Relaxed structures: amorphous Si54Mg29La11K6 oxide

A learned potential made each cell by melting and quenching, and DFT then relaxed it at 0 K.

A cell of the glass, with its volume free (K2La4Mg11O60Si21), relaxed in r2SCAN+rVV10:
98
Lattice="11.0064 0 0 0 11.0064 0 0 0 11.0064" pbc="T T T"
La 10.828 3.354 0.015
Si 8.808 5.729 0.254
O 4.762 7.404 0.351
O 7.267 5.791 0.582
O 6.984 8.596 0.781
Mg 8.858 9.209 0.967
O 3.716 1.029 1.087
Mg 6.32 4.135 1.078
O 3.016 5.573 1.184
O 1.452 8.473 1.178
O 10.294 10.592 1.233
Si 4.637 10.781 1.214
O 9.73 5.235 1.519
Mg 0.182 6.81 1.536
O 0.632 1.881 1.716
O 6.127 0.109 1.807
Mg 6.418 6.929 1.925
O 3.913 9.496 1.949
O 9.108 1.769 1.96
Si 10.468 0.86 2.167
Mg 2.53 1.97 2.297
O 5.301 5.391 2.256
Si 2.361 9.147 2.33
O 9.756 8.04 2.379
O 7.325 3.633 2.585
Si 3.787 5.045 2.564
O 1.794 10.612 2.796
O 3.526 3.514 2.968
O 8.037 9.785 3.046
Si 8.18 2.458 3.135
Si 6.779 10.803 3.273
O 0.657 6.17 3.358
O 7.578 7.139 3.45
Si 8.684 8.343 3.556
O 2.382 8.241 3.676
O 10.626 0.458 3.83
O 7.503 1.145 3.9
La 9.258 5.39 3.928
O 3.251 5.831 3.905
Si 1.285 0.281 4.198
O 1.828 1.793 4.226
Si 1.924 6.753 4.152
O 5.63 10.281 4.215
O 9.134 3.029 4.317
Mg 3.642 3.725 5.073
O 9.233 8.288 5.059
Mg 9.404 1.328 5.291
O 1.765 10.524 5.5
O 5.299 4.323 5.794
O 1.66 6.827 5.773
La 4.292 10.393 5.93
O 1.945 4.221 6.037
O 10.482 5.38 6.029
Mg 1.509 2.321 6.152
O 7.565 5.777 6.247
O 3.489 2.001 6.302
Si 1.039 5.464 6.466
Mg 8.021 7.75 6.468
O 10.535 2.583 6.554
O 6.338 8.741 6.66
K 0.12 9.056 6.728
Si 6.078 5.272 6.763
O 9.415 0.363 7.035
O 5.573 0.844 7.348
O 5.169 6.501 7.372
Si 4.348 1.816 7.66
Si 10.325 1.481 7.754
La 9.107 4.548 7.75
Si 5.399 8.059 7.76
O 0.901 1.008 7.949
O 4.014 8.915 7.87
O 0.954 5.61 8.121
O 9.099 7.405 8.12
O 6.598 4.512 8.203
O 4.476 3.151 8.53
O 3.379 0.828 8.626
O 9.751 2.26 9.045
K 7.502 0.531 9.198
O 6.147 8.171 9.231
Si 1.875 1.081 9.286
Si 5.618 3.893 9.398
O 0.43 7.866 9.377
Si 9.744 8.003 9.446
Mg 3.497 9.98 9.379
Si 1.234 6.416 9.521
O 2.818 6.736 9.75
O 1.651 2.448 10.033
O 9.14 4.773 10
O 9.58 9.516 9.972
O 1.777 10.645 10.028
O 4.805 5.037 10.256
O 6.416 3.035 10.459
O 4.974 9.999 10.716
O 0.689 5.64 10.799
Si 5.793 8.524 10.752
Si 3.824 6.143 10.887
O 9.377 7.229 10.86
Mg 0.431 9.684 10.937

A cell of the glass, with its volume free (K3La5Mg11O62Si21), relaxed in r2SCAN+rVV10:
102
Lattice="11.1671 0 0 0 11.1671 0 0 0 11.1671" pbc="T T T"
O 3.201 11.153 0.01
O 8.098 0.479 0.098
O 3.558 2.86 0.151
La 0.14 5.154 0.4
Si 9.206 1.604 0.509
Si 0.185 8.351 0.632
O 5.359 5.572 0.681
La 5.847 3.264 0.894
O 10.182 7.287 0.883
O 5.287 8.207 0.981
Mg 6.683 10.669 1.096
O 10.473 1.114 1.3
O 8.255 2.719 1.313
Si 3.739 0.246 1.463
O 5.271 0.757 1.57
Si 2.761 2.926 1.557
O 1.361 3.628 1.554
Si 4.923 6.759 1.671
O 3.298 6.678 1.79
O 0.924 9.253 1.868
Mg 10.419 10.505 1.896
O 9.536 4.994 1.952
O 2.782 1.399 2.249
O 0.805 6.406 2.445
Si 8.574 3.845 2.484
O 3.488 10.085 2.513
O 3.893 3.728 2.563
O 7.071 4.306 2.836
Mg 9.994 6.798 2.858
O 6.954 9.749 2.943
Si 2.25 6.656 3.016
O 9.568 8.93 2.954
Si 2.008 9.552 3.058
O 5.509 6.985 3.173
O 9.032 0.156 3.42
O 9.386 2.973 3.622
Mg 5.207 9.001 3.551
Si 8.401 9.778 3.678
O 2.327 8.132 3.78
O 1.362 10.685 4.009
Si 3.409 4.123 4.09
Mg 6.782 5.801 4.058
O 2.831 5.64 4.174
Mg 2.552 1.164 4.3
Si 8.845 1.546 4.334
O 8.564 6.446 4.344
O 2.223 3.103 4.414
O 7.349 1.761 4.691
O 10.952 5.785 4.777
O 4.311 0.872 4.99
O 4.634 3.94 5.151
La 0.128 3.49 5.313
O 8.362 9.509 5.295
O 10.021 1.432 5.429
O 4.633 9.398 5.374
Mg 0.149 0.022 5.497
Si 9.601 6.2 5.549
Mg 5.822 1.891 5.698
O 6.444 5.637 5.936
Si 4.569 10.836 6.083
O 1.451 1.323 6.151
K 1.533 7.409 6.219
Si 5.335 4.671 6.497
O 9.751 7.528 6.453
Si 9.285 9.076 6.596
O 9.485 5.031 6.731
O 10.711 9.85 6.676
O 5.943 0.127 6.851
K 6.059 7.921 7.013
O 5.943 3.266 7.178
O 3.35 11.067 7.19
O 0.912 4.862 7.316
Si 2.425 1.269 7.455
O 4.358 5.344 7.571
O 3.164 2.655 7.849
O 8.405 9.194 7.934
O 10.415 3.088 7.965
Si 10.586 4.745 7.963
Mg 2.665 4.555 8.135
O 7.865 2.391 8.573
O 1.527 8.215 8.601
O 9.65 0.583 8.654
Si 6.313 2.928 8.759
La 7.26 11.035 8.831
O 1.739 0.89 8.886
Si 9.469 2.15 8.873
La 0.366 10.258 8.984
O 5.527 1.693 9.443
O 10.351 5.424 9.367
O 2.846 5.943 9.625
O 5.901 7.397 9.607
O 6.188 4.198 9.721
Mg 4.934 5.713 9.718
Si 2.372 7.506 9.76
Mg 3.526 1.426 9.901
K 8.5 7.219 9.923
O 3.631 8.479 10.124
O 9.727 2.565 10.424
Si 5.21 8.521 10.523
O 6.033 9.913 10.486
O 1.344 7.491 11.059
O 10.69 9.621 11.055

A cell of the glass, with its volume free (K2La4Mg12O61Si21), relaxed in r2SCAN+rVV10:
100
Lattice="11.0961 0 0 0 11.0961 0 0 0 11.0961" pbc="T T T"
O 1.676 3.344 0.01
O 10.151 3.942 0.035
O 4.529 6.115 0.146
O 3.642 8.705 0.238
Mg 4.934 1.211 0.434
O 9.751 7.4 0.354
O 4.924 3.497 0.547
Si 9.177 8.97 0.465
O 7.028 5.137 0.578
O 8.45 2.153 0.758
Si 0.504 4.098 0.771
O 0.714 5.735 0.793
Si 5.474 4.984 0.929
O 1.653 10.197 1.152
O 6.189 9.29 1.364
Si 3.195 9.694 1.459
O 4.007 11.034 1.695
O 6.373 1.061 1.913
O 8.992 9.288 2.019
Si 7.671 2.003 2.158
O 0.454 3.584 2.315
Mg 7.644 5.171 2.435
O 5.322 5.397 2.509
Mg 7.452 10.405 2.507
O 3.263 8.725 2.786
O 8.613 0.912 3.036
O 9.558 5.176 2.95
O 7.677 7.057 3.002
O 7.399 3.274 3.093
Mg 4.991 0.413 3.311
Si 10.591 4.098 3.514
La 9.778 7.485 3.499
La 5.757 7.922 3.466
O 6.323 10.202 4.117
O 11.027 0.43 4.225
O 9.841 2.845 4.228
Mg 4.476 5.147 4.174
Si 2.609 8.283 4.247
Si 9.674 1.194 4.289
O 1.021 8.42 4.266
O 4.064 1.622 4.396
O 3.304 6.86 4.594
O 0.372 4.873 4.652
Mg 7.713 2.939 5.092
O 5.829 6.225 5.184
O 3.183 9.52 5.244
Mg 0.312 10.004 5.241
O 9.695 9.064 5.351
O 8.753 1.087 5.654
Si 4.68 2.334 5.665
O 4.556 3.962 5.668
O 8.24 7.047 5.786
O 6.241 1.901 5.895
Mg 6.907 11.025 5.894
O 7.69 4.481 6.157
Si 7.065 5.93 6.197
Si 0.54 4.643 6.256
O 2.035 4.018 6.49
Si 8.815 8.408 6.51
Si 4.077 9.673 6.613
O 0.673 6.18 6.847
O 10.508 3.787 6.943
O 4.698 8.232 6.876
O 5.227 10.739 6.953
O 3.82 1.963 7.092
La 3.842 6.045 7.095
O 7.631 9.334 7.073
O 0.457 10.701 7.106
Si 2.674 3.018 7.656
O 6.486 6.296 7.697
O 9.723 7.8 7.75
La 10.244 1.718 7.762
O 3.026 10.176 7.811
Si 0.095 7.167 7.984
Mg 6.266 8.247 8.017
O 1.167 8.366 8.046
Si 1.441 9.959 8.105
O 1.469 2.174 8.291
K 6.327 3.397 8.289
O 3.49 4.086 8.581
Mg 4.386 0.434 8.681
O 3.466 7.094 9.096
O 8.641 2.741 9.242
O 11.061 6.327 9.375
K 8.406 5.56 9.568
O 1.363 10.508 9.659
O 5.701 8.221 9.962
O 3.584 1.54 10.09
Mg 1.554 1.56 10.175
O 5.72 10.858 10.213
O 10.651 1.516 10.251
Mg 3.46 3.518 10.435
Si 4.243 7.479 10.413
Si 9.445 2.531 10.623
O 7.934 9.261 10.566
Si 0.11 6.847 10.908
O 1.106 8.101 10.87
Si 6.322 9.505 10.871
Si 0.832 9.687 10.973
O 10.354 9.918 10.984

A cell of the glass, with its volume free (K2La4Mg11O60Si21), relaxed in r2SCAN+rVV10:
98
Lattice="11.0054 0 0 0 11.0054 0 0 0 11.0054" pbc="T T T"
Si 1.906 3.586 0.024
Si 2.902 0.7 0.091
O 4.458 0.816 0.208
Si 5.015 7.285 0.242
Si 8.035 2.671 0.348
O 6.94 1.507 0.375
O 1.957 1.995 0.362
O 6.494 6.603 0.496
O 5.304 3.992 0.644
O 9.455 1.967 0.784
Si 9.373 0.343 0.999
Si 7.937 7.23 0.958
O 7.556 8.807 1.235
Si 0.932 9.912 1.166
O 2.411 10.569 1.22
O 2.524 4.45 1.308
O 4.12 7.319 1.606
O 10.822 10.926 1.644
Mg 5.571 1.074 1.738
O 7.725 3.723 1.663
Si 6.105 3.877 2.071
O 1.045 8.582 2.064
O 8.355 0.079 2.265
O 8.382 6.546 2.359
O 5.864 10.309 2.449
O 0.737 6.046 2.519
Si 7.4 9.776 2.56
Si 1.747 4.709 2.688
O 5.671 2.55 2.894
O 0.731 3.545 3.107
La 9.559 4.75 3.219
O 5.824 4.995 3.177
Mg 4.318 6.177 3.18
Si 0.93 7.507 3.273
La 3.869 9.366 3.352
O 2.872 4.943 3.828
O 7.817 9.07 3.898
O 3.481 0.428 4.027
Mg 7.425 7.199 4.036
O 2.31 7.499 4.083
O 5.419 7.503 4.161
O 10.601 7.713 4.157
Mg 5.328 3.437 4.667
K 8.965 0.752 4.824
Mg 1.869 3.158 4.75
O 8.204 5.675 4.906
O 10.982 10.105 5.343
O 3.632 2.689 5.356
Si 3.781 1.07 5.482
O 9.423 3.629 5.551
Si 10.568 8.599 5.573
O 0.875 4.698 5.654
Mg 2.268 6.136 5.69
O 0.525 2.151 5.826
Si 5.129 7.628 5.771
O 5.376 0.876 5.863
O 6.763 3.595 5.922
O 4.139 8.891 5.887
Si 8.063 4.528 6.044
O 4.378 6.25 6.222
O 9.152 8.333 6.308
Si 10.916 3.569 6.358
O 0.75 7.764 6.395
Mg 0.824 0.378 6.539
O 6.585 7.823 6.508
O 7.425 10.375 6.491
O 2.805 0.384 6.592
Si 7.774 8.859 7.02
Si 6.257 0.353 7.133
Mg 3.624 9.861 7.479
O 8.175 4.913 7.594
O 2.266 6.312 7.841
O 10.761 3.726 7.914
Si 1.213 7.514 7.934
O 6.907 1.436 8.107
Mg 4.122 5.726 8.073
O 5.338 10.405 8.082
Mg 6.981 3.37 8.294
O 0.161 10.627 8.25
O 2.107 8.861 8.451
O 7.959 8.892 8.615
O 5.351 4.317 8.85
O 10.963 7.387 8.913
Si 1.265 10.095 9.22
La 9.781 5.138 9.35
O 2.47 0.079 9.642
Mg 9.584 8.759 9.738
O 8.095 3.549 10.027
O 3.139 3.826 9.976
La 6.529 10.428 10.105
Si 4.618 4.458 10.272
O 4.301 6.111 10.251
O 5.045 8.669 10.476
O 0.656 9.429 10.621
O 0.521 4.288 10.715
O 9.025 10.478 10.709
O 9.076 7.14 10.842
K 1.761 6.817 10.982

A cell of the glass, with its volume free (K2La4Mg11O60Si21), relaxed in r2SCAN+rVV10:
98
Lattice="11.005 0 0 0 11.005 0 0 0 11.005" pbc="T T T"
O 0.972 2.377 0.137
O 10.348 6.394 0.14
Mg 1.279 6.806 0.081
O 1.882 8.69 0.109
O 4.188 3.12 0.166
O 9.745 3.829 0.169
O 6.049 4.984 0.27
La 4.235 9.141 0.474
O 2.363 5.256 0.596
O 2.806 0.428 0.738
O 10.444 9.527 0.664
La 8.268 10.373 0.734
O 9.832 1.301 1.099
Si 7.164 7.524 1.396
Mg 4.082 1.711 1.454
O 5.78 0.876 1.599
O 7.358 3.083 1.682
Si 6.82 4.62 1.671
O 7.806 5.972 1.668
O 5.652 7.692 2.001
Si 2.161 5.456 2.211
O 1.282 6.841 2.228
O 8.22 8.465 2.195
Si 6.82 1.697 2.51
O 1.255 4.153 2.674
La 10.016 6.811 2.656
K 1.131 10.293 2.7
O 8.028 0.659 2.767
O 5.928 4.821 2.969
Mg 9.754 1.474 3.109
O 3.235 2.37 3.067
O 3.416 5.567 3.196
Mg 5.066 6.508 3.428
Si 1.783 2.896 3.546
O 0.621 1.809 3.772
O 6.259 2.224 3.931
O 9.936 5.112 4.144
O 10.126 10.764 4.495
La 4.733 3.705 4.62
O 9.012 2.593 4.653
O 10.014 8.012 4.798
O 2.246 3.54 5.052
Si 9.549 4.02 5.244
O 5.277 5.898 5.318
Si 9.643 9.487 5.352
Mg 7.441 1.564 5.451
O 6.131 0.095 5.635
Mg 10.675 1.295 5.693
O 8.086 9.406 5.79
O 5.664 8.337 5.851
O 10.859 3.408 6.112
Si 6.546 9.695 6.212
O 8.713 4.867 6.348
Mg 9.613 6.672 6.305
Si 1.423 3.207 6.42
Si 5.427 6.875 6.58
O 1.571 1.617 6.691
O 10.512 9.629 6.796
O 9.156 1.133 6.939
O 6.651 2.869 6.851
K 1.983 8.515 6.858
O 0.389 6.366 6.954
O 3.988 6.847 7.404
O 1.943 4.233 7.571
O 6.505 6.379 7.676
Mg 7.469 4.638 7.792
Mg 2.949 0.891 7.861
O 8.964 7.823 7.931
O 6.363 9.712 7.86
Si 1.022 5.512 8.1
O 5.034 1.126 8.153
Si 6.298 2.135 8.243
Si 9.897 9.082 8.216
O 3.626 10.098 8.186
Si 9.008 0.926 8.504
Si 5.134 10.477 8.618
O 7.481 1.285 8.953
O 2.049 6.432 9.046
Si 3.711 6.481 8.973
O 9.167 10.352 8.994
O 6.121 3.43 9.219
O 0.093 4.794 9.222
Mg 7.564 7.183 9.156
O 0.136 8.666 9.179
O 2.625 1.922 9.412
O 4.083 4.928 9.369
O 8.472 5.391 9.385
O 9.955 1.832 9.468
O 4.35 7.497 9.984
O 0.966 10.945 9.955
Si 9.823 5.174 10.233
O 5.479 10.409 10.18
Si 5.121 4.084 10.332
Mg 2.415 3.743 10.36
Si 0.582 9.468 10.545
Si 1.906 1.093 10.579
O 7.224 8.051 10.873
Si 10.317 2.33 10.99

A cell of the glass, with its volume free (K3La5Mg11O60Si20), relaxed in r2SCAN+rVV10:
99
Lattice="10.954 0 0 0 10.954 0 0 0 10.954" pbc="T T T"
O 6.551 1.98 0.075
O 0.154 4.898 0.143
K 9.069 6.85 0.203
Si 4.488 6.526 0.29
O 3.949 1.364 0.425
O 9.527 2.921 0.632
Mg 1.403 6.578 0.555
O 1.752 8.851 0.575
O 8.504 10.657 0.743
O 6.001 6.184 0.861
K 2.467 3.411 0.955
La 6.127 9.368 1.076
Si 5.398 1.751 1.166
O 3.284 6.202 1.376
O 5.02 3.147 1.911
O 0.066 6.604 2.04
O 10.143 9.073 2.008
Si 2.121 9.523 1.985
O 1.358 0.019 2.222
O 5.631 0.534 2.217
Si 9.018 10.243 2.196
Si 6.54 6.214 2.407
O 8.11 5.964 2.483
O 3.673 9.498 2.456
La 10.011 4.325 2.56
O 0.646 2.478 2.849
Si 10.919 7.957 2.884
O 9.706 0.587 2.979
O 5.946 7.649 2.957
O 7.799 9.58 2.994
O 1.486 8.516 3.144
Si 0.411 0.953 3.207
O 5.677 5.203 3.342
Si 5.619 3.568 3.379
Mg 4.365 10.892 3.61
O 6.961 2.796 3.685
La 3.466 6.989 3.824
O 4.314 3.441 4.36
O 10.249 7.824 4.359
Mg 8.344 1.667 4.496
O 9.526 3.213 4.552
O 1.405 6.124 4.568
O 0.53 0.342 4.743
O 3.251 0.993 4.809
La 7.148 8.419 4.903
O 9.847 5.578 5.326
Si 0.095 6.676 5.284
O 5.199 10.099 5.277
O 7.57 0.065 5.39
Si 3.959 2.297 5.44
O 5.238 7.176 5.734
O 2.941 8.298 5.846
O 5.465 1.755 5.917
Si 9.76 4.057 5.895
Si 6.101 0.275 6.026
Si 10.887 0.44 6.25
O 9.528 1.273 6.402
O 3.253 2.895 6.73
O 0.242 7.303 6.75
Si 4.059 7.549 6.789
O 10.341 9.882 6.8
O 10.945 3.633 6.861
O 8.429 3.944 6.879
La 2.946 10.452 6.947
O 1.071 0.956 7.263
O 7.699 8.753 7.25
Mg 8.386 10.809 7.371
O 3.516 6.164 7.482
O 6.318 0.045 7.619
Si 0.005 8.585 7.685
Mg 1.541 2.951 7.782
Mg 9.709 2.424 8.041
O 4.343 8.628 7.981
Mg 4.445 3.577 8.228
O 7.873 6.23 8.208
Si 7.844 4.597 8.277
O 1.331 9.125 8.35
O 6.459 3.814 8.499
Si 8.153 7.819 8.496
O 9.764 8.137 8.738
Mg 5.967 9.365 8.722
O 4.563 1.768 8.865
O 2.595 4.173 8.899
O 8.467 1.188 8.952
Mg 6.54 1.735 8.965
Si 2.984 5.718 8.974
O 0.176 2.671 9.44
O 9.035 4.213 9.365
O 2.954 10.708 9.424
O 2.037 6.793 9.675
O 7.311 8.331 9.769
Mg 2.766 8.707 9.787
Si 4.184 0.631 9.932
O 4.362 5.599 9.905
O 5.476 10.606 10.144
K 0.407 0.023 10.243
Si 10.303 3.705 10.371
O 4.46 8.091 10.84
Mg 8.395 1.457 10.934
